Relaxed structures: I4/m XeIF7(001) on Fd-3m Si(100)

1 cell of XeIF7(001) on 4 of Si(100), with [100] along [011]; the film is strained by +3.6% and +3.6% in the plane and −1.6% along its normal. The learned potential PET-MAD placed the film on the substrate, for up to three pairs of terminations. DFT then relaxed up to 6 Å on each side of the interface, with the rest of the substrate held and the rest of the film rigid, and the same atoms of each slab alone.

The interface (56 F, 8 H, 8 I, 68 Si and 8 Xe atoms), relaxed in r2SCAN+rVV10:
148
Lattice="7.6806 0 0 0 7.6806 0 0 0 61.44" pbc="T T F"
H 1.923 1.66 6.851
H 5.763 1.66 6.851
H 1.923 5.5 6.851
H 5.763 5.5 6.851
H 1.915 3.691 8.001
H 5.755 3.691 8.001
H 1.915 7.531 8.001
H 5.755 7.531 8.001
Si 1.92 2.223 8.225
Si 5.76 2.223 8.225
Si 1.92 6.063 8.225
Si 5.76 6.063 8.225
Si 3.839 1.895 9.516
Si 7.679 1.895 9.516
Si 3.839 5.736 9.516
Si 7.679 5.736 9.516
Si 0 3.818 10.872
Si 3.841 3.818 10.872
Si 0 7.658 10.872
Si 3.841 7.658 10.872
Si 1.92 0.002 12.228
Si 5.76 0.002 12.228
Si 1.92 3.842 12.228
Si 5.76 3.842 12.228
Si 1.92 1.92 13.583
Si 5.76 1.92 13.583
Si 1.92 5.76 13.583
Si 5.76 5.76 13.583
Si 0 1.92 14.941
Si 3.84 1.92 14.941
Si 0 5.76 14.941
Si 3.84 5.76 14.941
Si 0 0 16.298
Si 3.84 0 16.298
Si 0 3.84 16.298
Si 3.84 3.84 16.298
Si 1.92 0 17.656
Si 5.76 0 17.656
Si 1.92 3.84 17.656
Si 5.76 3.84 17.656
Si 1.92 1.92 19.014
Si 5.76 1.92 19.014
Si 1.92 5.76 19.014
Si 5.76 5.76 19.014
Si 0 1.92 20.372
Si 3.84 1.92 20.372
Si 0 5.76 20.372
Si 3.84 5.76 20.372
Si 0 0 21.729
Si 3.84 0 21.729
Si 0 3.84 21.729
Si 3.84 3.84 21.729
Si 1.92 0 23.087
Si 5.76 0 23.087
Si 1.92 3.84 23.087
Si 5.76 3.84 23.087
Si 1.92 1.92 24.445
Si 5.76 1.92 24.445
Si 1.92 5.76 24.445
Si 5.76 5.76 24.445
Si 0.002 1.902 25.76
Si 0.001 5.764 25.761
Si 3.842 1.907 25.859
Si 3.842 5.764 25.861
Si 7.678 3.832 27.071
Si 0.003 7.673 27.113
Si 3.853 3.832 27.246
Si 3.846 7.677 27.28
Si 1.859 3.807 28.517
Si 5.834 3.832 28.544
Si 5.829 0 28.576
Si 1.865 7.672 28.583
Si 1.205 5.717 29.71
Si 6.479 5.748 29.747
Si 1.211 1.917 29.765
Si 6.486 1.925 29.763
F 3.782 7.658 30.862
F 1.706 1.973 31.292
F 6.026 1.984 31.292
F 1.721 5.606 31.251
F 6.008 5.724 31.281
I 3.427 7.121 32.767
F 4.456 0.939 33.149
Xe 5.174 3.913 34.347
F 3.348 6.872 34.701
F 2.211 1.725 34.766
Xe 0.418 0.828 34.893
F 6.298 7.592 34.91
F 0.541 4.569 35.976
I 4.348 0.76 36.947
F 4.801 6.625 37.24
F 2.531 0.296 37.27
F 6.165 1.246 37.284
F 3.885 2.576 37.267
F 1.064 2.783 37.508
F 6.417 4.05 37.505
F 2.322 5.125 37.506
F 7.662 6.38 37.479
I 0.531 4.586 37.829
F 4.363 0.754 38.789
Xe 0.531 0.776 39.978
F 7.534 2.679 39.991
F 2.46 3.892 40.001
Xe 4.359 4.566 39.995
F 6.264 5.235 39.987
F 1.183 6.545 39.971
F 4.37 0.747 41.184
I 0.523 4.594 42.144
F 1.23 2.84 42.443
F 6.448 3.878 42.444
F 2.282 5.285 42.44
F 7.523 6.36 42.434
F 2.614 0.034 42.721
F 6.127 1.454 42.716
F 3.672 2.508 42.73
F 5.075 6.67 42.706
I 4.371 0.746 43.015
F 0.523 4.595 43.975
F 6.3 0.051 45.187
Xe 0.518 0.725 45.181
F 2.424 1.395 45.173
F 5.024 2.705 45.157
Xe 4.371 4.617 45.164
F 3.694 6.519 45.177
F 0.53 4.587 46.369
I 4.363 0.754 47.33
F 3.859 2.573 47.648
F 2.553 0.24 47.681
F 6.179 1.265 47.669
F 4.876 6.621 47.673
F 1.037 2.768 47.908
F 6.392 4.082 47.913
F 2.354 5.093 47.895
F 0.018 6.412 47.9
I 0.531 4.592 48.225
F 4.369 0.769 49.206
Xe 0.527 0.774 50.382
F 7.455 2.66 50.391
F 2.482 3.862 50.394
Xe 4.366 4.602 50.376
F 6.251 5.348 50.38
F 1.265 6.569 50.396
I 0.523 4.611 52.657
F 2.311 5.223 52.943
F 7.603 6.405 52.947
F 1.134 2.822 52.957
F 6.415 3.994 52.956
F 0.53 4.616 54.513

The strained slab of I4/m XeIF7(001) alone (56 F, 8 I and 8 Xe atoms), relaxed in r2SCAN+rVV10:
72
Lattice="7.6806 0 0 0 7.6806 0 0 0 38.4" pbc="T T F"
F 4.404 0.707 7.37
F 2.647 0.021 8.921
F 6.159 1.393 8.921
F 3.713 2.462 8.913
F 5.091 6.635 8.916
I 4.402 0.708 9.201
F 6.339 0.009 11.416
Xe 0.556 0.719 11.416
F 2.449 1.438 11.417
F 5.131 2.667 11.415
Xe 4.411 4.56 11.414
F 3.683 6.45 11.415
F 0.575 4.556 12.593
I 4.396 0.716 13.561
F 2.591 0.201 13.898
F 6.201 1.229 13.895
F 3.876 2.523 13.879
F 4.913 6.594 13.903
F 1.08 2.755 14.121
F 6.445 4.032 14.1
F 2.365 5.077 14.119
F 0.04 6.359 14.1
I 0.561 4.56 14.443
F 4.393 0.728 15.403
Xe 0.561 0.75 16.592
F 7.565 2.653 16.605
F 2.49 3.865 16.615
Xe 4.389 4.539 16.609
F 6.295 5.209 16.601
F 1.213 6.519 16.585
F 4.401 0.72 17.797
I 0.553 4.568 18.758
F 7.553 6.333 19.048
F 1.261 2.813 19.057
F 6.478 3.852 19.058
F 2.313 5.258 19.054
F 2.644 0.008 19.335
F 6.157 1.428 19.33
F 3.702 2.481 19.344
F 5.106 6.644 19.32
I 4.401 0.72 19.628
F 0.553 4.568 20.589
F 6.331 0.025 21.801
Xe 0.549 0.699 21.795
F 2.454 1.369 21.787
F 5.054 2.679 21.771
Xe 4.401 4.591 21.777
F 3.724 6.493 21.791
F 0.56 4.561 22.983
I 4.394 0.728 23.944
F 2.583 0.213 24.295
F 6.209 1.239 24.283
F 3.889 2.547 24.262
F 4.906 6.595 24.287
F 1.067 2.742 24.522
F 6.422 4.055 24.527
F 2.384 5.067 24.509
F 0.049 6.386 24.514
I 0.561 4.566 24.839
F 4.399 0.743 25.82
Xe 0.558 0.747 26.995
F 7.485 2.633 27.005
F 2.512 3.835 27.007
Xe 4.396 4.576 26.99
F 6.281 5.321 26.994
F 1.295 6.543 27.01
I 0.553 4.585 29.271
F 1.164 2.796 29.571
F 6.445 3.967 29.57
F 2.341 5.196 29.557
F 7.633 6.379 29.561
F 0.56 4.59 31.127
